Relaxed structures from a DFT study of CH3NC(CH3)(O)NCH3 adsorbed on Ru(0001)

They can include metastable forms and reference structures, such as a clean host or a free molecule. Learned potentials proposed many of the starting structures, and made any amorphous part.

A slab (C4H9N2ORu64), relaxed in rev-vdW-DF2 with the first 32 atoms held:
80
Lattice="10.8425 0 0 -5.4212 9.3898 0 0 0 25" pbc="T T F"
Ru 0 1.565 6
Ru 2.711 1.565 6
Ru 5.421 1.565 6
Ru 8.132 1.565 6
Ru -1.355 3.912 6
Ru 1.355 3.912 6
Ru 4.066 3.912 6
Ru 6.777 3.912 6
Ru -2.711 6.26 6
Ru 0 6.26 6
Ru 2.711 6.26 6
Ru 5.421 6.26 6
Ru -4.066 8.607 6
Ru -1.355 8.607 6
Ru 1.355 8.607 6
Ru 4.066 8.607 6
Ru 1.355 0.783 8.138
Ru 4.066 0.783 8.138
Ru 6.777 0.783 8.138
Ru 9.487 0.783 8.138
Ru 0 3.13 8.138
Ru 2.711 3.13 8.138
Ru 5.421 3.13 8.138
Ru 8.132 3.13 8.138
Ru -1.355 5.477 8.138
Ru 1.355 5.477 8.138
Ru 4.066 5.477 8.138
Ru 6.777 5.477 8.138
Ru -2.711 7.825 8.138
Ru 0 7.825 8.138
Ru 2.711 7.825 8.138
Ru 5.421 7.825 8.138
Ru -2.706 6.255 10.248
Ru 4.048 8.613 10.247
Ru 0.007 1.56 10.262
Ru 2.717 1.558 10.274
Ru 5.423 1.551 10.277
Ru 8.142 1.563 10.27
Ru -1.358 3.909 10.274
Ru 1.364 3.909 10.265
Ru 4.063 3.923 10.274
Ru 6.779 3.913 10.261
Ru 2.716 6.245 10.268
Ru 5.432 6.241 10.27
Ru 0.008 6.255 10.276
Ru -4.047 8.6 10.27
Ru -1.357 8.605 10.266
Ru 1.357 8.599 10.276
Ru 4.053 0.748 12.331
Ru 1.377 0.815 12.325
Ru 6.782 0.768 12.328
Ru 9.466 0.814 12.315
Ru 0.005 3.12 12.329
Ru 2.687 3.122 12.332
Ru 5.422 3.08 12.312
Ru 8.145 3.106 12.327
Ru -1.322 5.445 12.322
Ru 1.378 5.464 12.329
Ru 0.01 7.832 12.325
Ru 2.675 7.825 12.323
Ru 5.393 7.88 12.285
Ru 4.099 5.49 12.409
Ru -2.749 7.794 12.4
Ru 6.771 5.438 12.516
N 5.42 5.452 14.115
N -3.392 6.633 14.102
O 5.398 7.821 14.279
H -1.386 5.988 14.45
H 4.984 3.398 14.478
C 6.04 6.723 14.737
C 5.331 4.303 15.027
C -2.348 6.125 15
H 6.295 4.054 15.5
H -2.607 5.156 15.458
H 4.57 4.487 15.806
H -2.124 6.863 15.79
C 6.025 6.768 16.261
H 4.976 6.81 16.586
H -4.329 7.701 16.572
H 6.519 5.921 16.75

A slab (C4H9N2ORu64), relaxed in rev-vdW-DF2 with the first 32 atoms held:
80
Lattice="10.8425 0 0 -5.4212 9.3898 0 0 0 25" pbc="T T F"
Ru 0 1.565 6
Ru 2.711 1.565 6
Ru 5.421 1.565 6
Ru 8.132 1.565 6
Ru -1.355 3.912 6
Ru 1.355 3.912 6
Ru 4.066 3.912 6
Ru 6.777 3.912 6
Ru -2.711 6.26 6
Ru 0 6.26 6
Ru 2.711 6.26 6
Ru 5.421 6.26 6
Ru -4.066 8.607 6
Ru -1.355 8.607 6
Ru 1.355 8.607 6
Ru 4.066 8.607 6
Ru 1.355 0.783 8.138
Ru 4.066 0.783 8.138
Ru 6.777 0.783 8.138
Ru 9.487 0.783 8.138
Ru 0 3.13 8.138
Ru 2.711 3.13 8.138
Ru 5.421 3.13 8.138
Ru 8.132 3.13 8.138
Ru -1.355 5.477 8.138
Ru 1.355 5.477 8.138
Ru 4.066 5.477 8.138
Ru 6.777 5.477 8.138
Ru -2.711 7.825 8.138
Ru 0 7.825 8.138
Ru 2.711 7.825 8.138
Ru 5.421 7.825 8.138
Ru 0.003 1.561 10.264
Ru 2.717 1.561 10.256
Ru 5.423 1.562 10.265
Ru 8.137 1.561 10.264
Ru -1.351 3.906 10.261
Ru 1.364 3.91 10.269
Ru 4.069 3.908 10.259
Ru 6.785 3.903 10.276
Ru -2.704 6.255 10.276
Ru 0.009 6.259 10.256
Ru 2.71 6.255 10.261
Ru 5.428 6.257 10.272
Ru -4.06 8.604 10.275
Ru -1.347 8.604 10.275
Ru 1.36 8.601 10.264
Ru 4.069 8.607 10.274
Ru 1.357 0.74 12.325
Ru 4.08 0.755 12.321
Ru 6.775 0.783 12.338
Ru 9.47 0.758 12.325
Ru 0.001 3.125 12.349
Ru 5.449 3.126 12.323
Ru 8.107 3.12 12.326
Ru -1.383 5.497 12.324
Ru 4.099 5.498 12.316
Ru 6.777 5.472 12.329
Ru -2.703 7.825 12.332
Ru -0.014 7.849 12.324
Ru 2.729 7.845 12.325
Ru 5.423 7.821 12.33
Ru 2.724 3.136 12.421
Ru 1.367 5.479 12.422
O 0.163 3.202 14.312
N 2.513 3.224 14.373
N 1.327 5.246 14.373
H 4.46 2.598 14.809
H 1.691 7.258 14.817
C 1.255 3.843 14.878
C 3.603 3.064 15.319
C 1.665 6.285 15.331
H 3.944 4.037 15.725
H 2.661 6.118 15.786
H 0.919 6.346 16.143
H 3.315 2.416 16.165
C 1.073 3.735 16.393
H 1.023 2.67 16.654
H 0.112 4.194 16.655
H 1.872 4.212 16.973

A slab (C4H9N2ORu64), relaxed in rev-vdW-DF2 with the first 32 atoms held:
80
Lattice="10.8425 0 0 -5.4212 9.3898 0 0 0 25" pbc="T T F"
Ru 0 1.565 6
Ru 2.711 1.565 6
Ru 5.421 1.565 6
Ru 8.132 1.565 6
Ru -1.355 3.912 6
Ru 1.355 3.912 6
Ru 4.066 3.912 6
Ru 6.777 3.912 6
Ru -2.711 6.26 6
Ru 0 6.26 6
Ru 2.711 6.26 6
Ru 5.421 6.26 6
Ru -4.066 8.607 6
Ru -1.355 8.607 6
Ru 1.355 8.607 6
Ru 4.066 8.607 6
Ru 1.355 0.783 8.138
Ru 4.066 0.783 8.138
Ru 6.777 0.783 8.138
Ru 9.487 0.783 8.138
Ru 0 3.13 8.138
Ru 2.711 3.13 8.138
Ru 5.421 3.13 8.138
Ru 8.132 3.13 8.138
Ru -1.355 5.477 8.138
Ru 1.355 5.477 8.138
Ru 4.066 5.477 8.138
Ru 6.777 5.477 8.138
Ru -2.711 7.825 8.138
Ru 0 7.825 8.138
Ru 2.711 7.825 8.138
Ru 5.421 7.825 8.138
Ru -1.347 3.907 10.245
Ru 5.417 6.271 10.249
Ru 0.008 1.566 10.277
Ru 2.718 1.56 10.267
Ru 5.428 1.563 10.276
Ru 8.132 1.564 10.271
Ru 1.351 3.916 10.271
Ru 4.076 3.909 10.26
Ru 6.787 3.903 10.267
Ru -2.694 6.261 10.275
Ru 0.001 6.259 10.264
Ru 2.715 6.255 10.267
Ru -4.05 8.608 10.27
Ru -1.368 8.608 10.277
Ru 1.369 8.615 10.277
Ru 4.072 8.612 10.271
Ru 1.375 0.773 12.331
Ru 4.057 0.809 12.334
Ru 6.8 0.808 12.328
Ru 9.492 0.777 12.329
Ru 0.038 3.118 12.321
Ru 2.712 3.134 12.33
Ru 5.403 3.097 12.328
Ru 1.387 5.476 12.323
Ru 4.03 5.48 12.312
Ru 6.7 5.478 12.333
Ru 2.728 7.827 12.327
Ru 0.041 7.85 12.313
Ru 5.403 7.859 12.316
Ru 8.138 3.16 12.37
Ru -2.706 7.797 12.42
Ru -1.329 5.504 12.465
O -1.971 4.326 14.064
N -1.951 6.643 14.116
N 6.813 5.435 14.314
H -0.391 8.065 14.424
C -2.674 5.432 14.738
H 4.794 5.665 14.79
C -0.939 7.264 14.979
C 5.781 5.829 15.254
H -0.194 6.544 15.354
H 5.844 6.905 15.521
H -1.415 7.792 15.825
H 5.814 5.232 16.181
C -2.459 5.254 16.231
H -1.394 5.113 16.443
H 7.854 4.344 16.544
H -2.837 6.106 16.812
